Y4InGa3Se2 (Pm)

This crystal was derived from Y2Ga2Se (R-3m; itself a constructed crystal) by replacing 25% of the Ga by In in an ordered pattern.

Structure relaxed by r2SCAN in our DFT code. Relaxed separately: PBEsol (our DFT code) and the machine-learned potential PET-OMAD-S.

Computing times, on virtual CPUs of a shared AMD EPYC server
Method | k-points | One run
r2SCAN (our DFT code) | 8×5×5 | 3.3 min on 1 CPU
PBEsol (our DFT code) | 8×5×5 | 1.8 min on 1 CPU
MS1 (VASP) | 8×5×5 | not given
HSE06 (our DFT code) | 8×5×5 | 2.3 min on 8 CPUs
PET-OMAD-S | n/a | under 1 s on 1 CPU
One run is the wall time to compute the 10-atom cell from scratch, at fixed geometry with those k-points, plus any analysis of its bands, orbitals and charges, which differs between methods.

The density of states is a broadened average over interpolated bands, and can be 20% or more from the value at the Fermi level itself.

The crystal is monoclinic (Pm). Its primitive cell in JSON:
{"lattice_angstrom": [[-2.0932, -3.6256, 0.0], [-6.2949, 3.6344, 0.0033], [2.1012, -1.2131, -7.6486]], "species": ["In", "Ga", "Ga", "Ga", "Se", "Se", "Y", "Y", "Y", "Y"], "fractional": [[0.0, 0.8198, 0.4582], [0.5, 0.3181, 0.4562], [0.0, 0.1926, 0.5441], [0.5, 0.6725, 0.5558], [0.0, 0.001, 0.995], [0.5, 0.4986, 0.0025], [0.5, 0.0926, 0.7679], [0.0, 0.5889, 0.7767], [0.5, 0.9154, 0.2178], [0.0, 0.4005, 0.2256]]}

Formation energy (eV/atom): r2SCAN gives −1.272, PBEsol gives −1.145, PET-OMAD-S gives −1.149
Volume per atom (Å³): r2SCAN gives 23.27, PBEsol gives 22.29, PET-OMAD-S gives 22.32
Bulk modulus (GPa): PBEsol gives 76, PET-OMAD-S gives 74
Density of states within 0.4 eV of E_F (states/eV per atom): r2SCAN gives 0.22, PBEsol gives 0.25

It has no band gap in r2SCAN, and the states at the Fermi level are mainly Y d. It has none in HSE06 either.

At 0 K, r2SCAN finds no imaginary vibration at the zone centre. Its r2SCAN energy of mixing from Y2Ga2Se and Y2In2Se in the R-3m structure is +13 meV/atom.